Relaxed structures: Fm-3m BaTe(100) on F-43m AlAs(100)

5 cells of BaTe(100) on 8 of AlAs(100), with [031] along [001]; the film is strained by +2.1% and +2.1% in the plane and −0.3% along its normal. The learned potential PET-MAD placed the film on the substrate, for up to three pairs of terminations. DFT then relaxed up to 6 Å on each side of the interface, with the rest of the substrate held and the rest of the film rigid, and the same atoms of each slab alone.

The interface (56 Al, 56 As, 30 Ba and 30 Te atoms), relaxed in r2SCAN+rVV10:
172
Lattice="8.0146 8.0146 0 -8.0146 8.0146 0 0 0 51.2" pbc="T T F"
As -2.002 3.728 6.753
As 2.004 4.293 6.755
As -6.01 7.735 6.753
As 2.005 7.735 6.753
As -2.003 8.3 6.755
As 6.011 8.3 6.755
As -2.002 11.743 6.753
As 2.004 12.307 6.755
Al 2.007 2.007 6.931
Al -2.001 6.014 6.931
Al 6.014 6.014 6.931
Al 2.007 10.021 6.931
Al -4.006 4.005 8.224
Al 0 4.005 8.224
Al -8.013 8.013 8.224
Al -4.008 8.012 8.224
Al 0.002 8.013 8.224
Al 4.007 8.012 8.224
Al -4.006 12.02 8.224
Al 0 12.019 8.224
As 0.015 2 9.674
As -3.993 6.007 9.674
As -0.015 6.009 9.674
As 4.022 6.007 9.674
As -4.022 10.016 9.674
As 0.015 10.014 9.674
As 3.992 10.016 9.674
As -0.015 14.023 9.674
Al -2.004 2.004 11.087
Al 2.004 2.004 11.087
Al -6.011 6.011 11.087
Al -2.004 6.011 11.087
Al 2.004 6.011 11.087
Al 6.011 6.011 11.087
Al -2.004 10.018 11.087
Al 2.004 10.018 11.087
As -2.004 4.007 12.504
As 2.004 4.007 12.504
As -6.011 8.015 12.504
As -2.004 8.015 12.504
As 2.004 8.015 12.504
As 6.011 8.015 12.504
As -2.004 12.022 12.504
As 2.004 12.022 12.504
Al 0 0 13.921
Al -4.007 4.007 13.921
Al 0 4.007 13.921
Al 4.007 4.007 13.921
Al -4.007 8.015 13.921
Al 0 8.015 13.921
Al 4.007 8.015 13.921
Al 0 12.022 13.921
As 0 2.004 15.337
As -4.007 6.011 15.337
As 0 6.011 15.337
As 4.007 6.011 15.337
As -4.007 10.018 15.337
As 0 10.018 15.337
As 4.007 10.018 15.337
As 0 14.026 15.337
Al -2.004 2.004 16.754
Al 2.004 2.004 16.754
Al -6.011 6.011 16.754
Al -2.004 6.011 16.754
Al 2.004 6.011 16.754
Al 6.011 6.011 16.754
Al -2.004 10.018 16.754
Al 2.004 10.018 16.754
As -2.004 4.007 18.171
As 2.004 4.007 18.171
As -6.011 8.015 18.171
As -2.004 8.015 18.171
As 2.004 8.015 18.171
As 6.011 8.015 18.171
As -2.004 12.022 18.171
As 2.004 12.022 18.171
Al 0 0 19.581
Al -4.006 4.01 19.57
Al 4.007 4.007 19.604
Al -0.002 4.051 19.585
Al 0.001 8.016 19.591
Al 4.01 7.952 19.581
Al -4.011 8.078 19.579
Al 0.001 11.978 19.584
As -3.986 6.057 20.919
As 3.988 9.976 20.916
As -0.041 2.037 20.959
As 0.005 6.044 21.04
As -0.004 9.988 21.04
As 0.038 13.991 20.958
As 4.008 5.976 21.074
As -4.011 10.053 21.071
Al -5.944 5.944 22.347
Al 5.942 10.081 22.35
Al 1.912 1.969 22.413
Al -2.049 6.142 22.4
Al 2.054 9.897 22.397
Al -1.914 14.056 22.415
Al 1.973 5.948 22.512
Al -1.978 10.085 22.507
As -2.393 4.123 23.741
As 2.401 11.914 23.747
As -6.315 7.914 23.786
As 6.303 8.109 23.789
As 2.054 3.909 24.001
As 1.938 7.942 23.998
As -1.945 8.103 24.011
As -2.057 12.114 24.004
Al 4.199 7.41 24.534
Al -4.214 8.61 24.539
Al -0.269 3.703 24.562
Al 0.267 12.307 24.559
Ba -2.901 6.136 26.716
Ba -0.013 15.994 26.689
Ba 2.854 9.789 26.764
Te 4.737 6.637 27.049
Te -1.104 3.163 27.102
Ba 1.817 4.989 27.148
Te -4.768 9.34 27.064
Ba -1.795 10.878 27.103
Te 1.074 12.788 27.116
Te -0.004 7.926 27.334
Te -3.236 6.278 30.414
Te 3.204 9.645 30.422
Ba -1.569 3.146 30.531
Ba 4.811 6.442 30.529
Ba -4.829 9.479 30.537
Ba 1.541 12.783 30.536
Te -0.013 15.98 30.463
Te 1.672 4.727 30.576
Ba -0.017 7.957 30.61
Te -1.693 11.189 30.554
Te -1.617 3.152 34.01
Ba 1.589 4.755 34.01
Ba -3.22 6.358 34.01
Te 4.795 6.358 34.01
Te -0.014 7.96 34.01
Te -4.822 9.563 34.01
Ba 3.192 9.563 34.01
Ba -1.617 11.166 34.01
Te 1.589 12.769 34.01
Ba -0.014 15.975 34.01
Ba -1.617 3.152 37.508
Te 1.589 4.755 37.508
Te -3.22 6.358 37.508
Ba 4.795 6.358 37.508
Ba -0.014 7.96 37.508
Ba -4.822 9.563 37.508
Te 3.192 9.563 37.508
Te -1.617 11.166 37.508
Ba 1.589 12.769 37.508
Te -0.014 15.975 37.508
Te -1.613 3.156 40.993
Ba 1.598 4.758 41.014
Ba -3.211 6.361 41.014
Te 4.798 6.362 40.993
Te -0.011 7.965 40.993
Te -4.819 9.568 40.993
Ba 3.201 9.566 41.014
Ba -1.608 11.169 41.014
Te 1.592 12.774 40.993
Ba -0.005 15.978 41.014
Ba -1.609 3.149 44.393
Ba 4.803 6.355 44.393
Ba -0.006 7.958 44.393
Ba -4.814 9.561 44.393
Ba 1.597 12.767 44.393
Te 1.596 4.756 44.472
Te -3.213 6.358 44.472
Te 3.199 9.564 44.472
Te -1.61 11.167 44.472
Te -0.007 15.976 44.472

The strained slab of Fm-3m BaTe(100) alone (30 Ba and 30 Te atoms), relaxed in r2SCAN+rVV10:
60
Lattice="8.0146 8.0146 0 -8.0146 8.0146 0 0 0 30.72" pbc="T T F"
Te -1.618 3.146 6.643
Te 4.795 6.354 6.647
Te -0.011 7.96 6.645
Te -4.821 9.56 6.644
Te 1.591 12.767 6.645
Ba 1.593 4.744 6.725
Ba -3.218 6.348 6.725
Ba 3.2 9.555 6.726
Ba -1.613 11.158 6.725
Ba -0.01 15.966 6.725
Ba -1.618 3.148 10.107
Te 1.587 4.756 10.127
Te -3.223 6.358 10.126
Ba 4.792 6.356 10.105
Ba -0.016 7.956 10.103
Ba -4.822 9.56 10.106
Te 3.19 9.565 10.127
Te -1.617 11.17 10.126
Ba 1.588 12.764 10.105
Te -0.015 15.977 10.127
Te -1.621 3.15 13.614
Ba 1.585 4.753 13.614
Ba -3.224 6.356 13.614
Te 4.791 6.356 13.614
Te -0.018 7.959 13.614
Te -4.827 9.562 13.614
Ba 3.188 9.562 13.614
Ba -1.621 11.165 13.614
Te 1.585 12.768 13.614
Ba -0.018 15.973 13.614
Ba -1.621 3.15 17.112
Te 1.585 4.753 17.112
Te -3.224 6.356 17.112
Ba 4.791 6.356 17.112
Ba -0.018 7.959 17.112
Ba -4.827 9.562 17.112
Te 3.188 9.562 17.112
Te -1.621 11.165 17.112
Ba 1.585 12.768 17.112
Te -0.018 15.973 17.112
Te -1.618 3.154 20.598
Ba 1.593 4.756 20.619
Ba -3.215 6.359 20.619
Te 4.794 6.36 20.598
Te -0.015 7.963 20.598
Te -4.823 9.566 20.598
Ba 3.196 9.565 20.619
Ba -1.612 11.168 20.619
Te 1.588 12.772 20.598
Ba -0.009 15.976 20.619
Ba -1.613 3.147 23.997
Ba 4.799 6.353 23.997
Ba -0.01 7.956 23.997
Ba -4.819 9.559 23.997
Ba 1.593 12.765 23.997
Te 1.592 4.754 24.077
Te -3.217 6.357 24.077
Te 3.195 9.563 24.077
Te -1.614 11.165 24.077
Te -0.011 15.974 24.077

The interface (56 Al, 56 As, 30 Ba and 30 Te atoms), relaxed in r2SCAN+rVV10:
172
Lattice="8.0146 8.0146 0 -8.0146 8.0146 0 0 0 53.76" pbc="T T F"
As -2.001 3.984 6.693
As -6.008 7.992 6.693
As 2.006 7.992 6.693
As -2.001 11.999 6.693
Al -3.483 4.006 8.486
Al -0.526 4.009 8.49
Al -7.49 8.014 8.486
Al -4.533 8.017 8.49
Al 0.524 8.014 8.486
Al 3.482 8.017 8.49
Al -3.483 12.021 8.486
Al -0.526 12.024 8.49
As 0.004 2.005 9.802
As -4.003 6.012 9.802
As 0 6.012 9.804
As 4.011 6.012 9.802
As -4.007 10.019 9.804
As 0.004 10.02 9.802
As 4.007 10.019 9.804
As 0 14.026 9.804
Al 2.004 2.028 11.233
Al -2.004 6.035 11.233
Al 2.005 5.987 11.231
Al 6.011 6.035 11.233
Al -2.003 9.994 11.231
Al 2.004 10.042 11.233
Al 6.012 9.994 11.231
Al 2.005 14.001 11.231
As -2.004 4.007 12.642
As 2.004 4.007 12.642
As -6.011 8.015 12.642
As -2.004 8.015 12.642
As 2.004 8.015 12.642
As 6.011 8.015 12.642
As -2.004 12.022 12.642
As 2.004 12.022 12.642
Al 0 0 14.059
Al -4.007 4.007 14.059
Al 0 4.007 14.059
Al 4.007 4.007 14.059
Al -4.007 8.015 14.059
Al 0 8.015 14.059
Al 4.007 8.015 14.059
Al 0 12.022 14.059
As 0 2.004 15.476
As -4.007 6.011 15.476
As 0 6.011 15.476
As 4.007 6.011 15.476
As -4.007 10.018 15.476
As 0 10.018 15.476
As 4.007 10.018 15.476
As 0 14.026 15.476
Al -2.004 2.004 16.893
Al 2.004 2.004 16.893
Al -6.011 6.011 16.893
Al -2.004 6.011 16.893
Al 2.004 6.011 16.893
Al 6.011 6.011 16.893
Al -2.004 10.018 16.893
Al 2.004 10.018 16.893
As -2.004 4.007 18.309
As 2.004 4.007 18.309
As -6.011 8.015 18.309
As -2.004 8.015 18.309
As 2.004 8.015 18.309
As 6.011 8.015 18.309
As -2.004 12.022 18.309
As 2.004 12.022 18.309
Al 0 0 19.726
Al -4.007 4.007 19.726
Al 0 4.007 19.726
Al 4.007 4.007 19.726
Al -4.007 8.015 19.726
Al 0 8.015 19.726
Al 4.007 8.015 19.726
Al 0 12.022 19.726
As -3.985 6.038 21.127
As -0.004 6.018 21.143
As 4.012 10.002 21.097
As -0.035 14.025 21.133
As 0.04 2.011 21.156
As 4.018 6.008 21.153
As -3.971 10.032 21.183
As -0.155 10.001 21.155
Al 1.927 9.91 22.385
Al -1.999 2.026 22.527
Al 1.995 6.014 22.545
Al 1.993 14.018 22.487
Al -1.991 6.072 22.571
Al -5.954 10.043 22.596
Al -2.001 13.994 22.621
Al -2.085 10.146 22.781
As 2.159 11.906 23.649
As -2.025 4.055 23.934
As 2.089 4.059 24.05
As -6.083 7.984 23.981
As 1.993 8.01 23.957
As 5.906 8.037 23.962
As -2.094 7.993 24.178
As -1.772 12.172 24.284
Al -0.117 0.752 25.107
Al -0.024 3.435 25.114
Al 4.109 4.905 25.153
Al -4.207 7.08 25.179
Al 0.045 8.628 25.261
Al 4.01 11.428 25.288
Al 3.967 8.699 25.394
Al 1.083 12.065 25.764
As -4.897 5.322 26.701
As 3.319 6.595 26.789
As -0.505 2.166 27.034
As 0.414 10.167 27
Te 4.764 6.045 28.978
Ba 1.356 4.311 29.239
Ba 2.778 9.309 29.238
Te -4.876 9.245 29.39
Ba -1.704 10.669 29.412
Ba 0.008 15.728 29.394
Te -1.93 2.758 29.546
Te -0.252 7.388 29.463
Ba -3.453 6.018 29.565
Te 1.288 12.527 29.692
Te 1.431 4.405 32.822
Te 2.999 9.199 32.835
Ba 4.581 6.039 32.89
Ba -0.198 7.597 32.89
Ba -5.001 9.235 32.885
Te -1.832 10.853 32.903
Te -0.239 15.653 32.877
Ba -1.805 2.809 32.956
Te -3.415 6.008 32.985
Ba 1.386 12.422 32.987
Te -1.815 2.812 36.399
Ba 1.391 4.415 36.399
Ba -3.418 6.018 36.399
Te 4.597 6.018 36.399
Te -0.212 7.621 36.399
Te -5.021 9.224 36.399
Ba 2.994 9.224 36.399
Ba -1.815 10.827 36.399
Te 1.391 12.429 36.399
Ba -0.212 15.635 36.399
Ba -1.815 2.812 39.897
Te 1.391 4.415 39.897
Te -3.418 6.018 39.897
Ba 4.597 6.018 39.897
Ba -0.212 7.621 39.897
Ba -5.021 9.224 39.897
Te 2.994 9.224 39.897
Te -1.815 10.827 39.897
Ba 1.391 12.429 39.897
Te -0.212 15.635 39.897
Te -1.812 2.816 43.382
Ba 1.399 4.418 43.404
Ba -3.409 6.021 43.404
Te 4.6 6.022 43.382
Te -0.209 7.625 43.382
Te -5.018 9.228 43.382
Ba 3.002 9.226 43.404
Ba -1.807 10.829 43.404
Te 1.394 12.434 43.382
Ba -0.204 15.638 43.404
Ba -1.807 2.809 46.782
Ba 4.605 6.015 46.782
Ba -0.204 7.618 46.782
Ba -5.013 9.221 46.782
Ba 1.399 12.427 46.782
Te 1.398 4.416 46.861
Te -3.411 6.019 46.861
Te 3 9.225 46.861
Te -1.808 10.827 46.861
Te -0.205 15.636 46.861
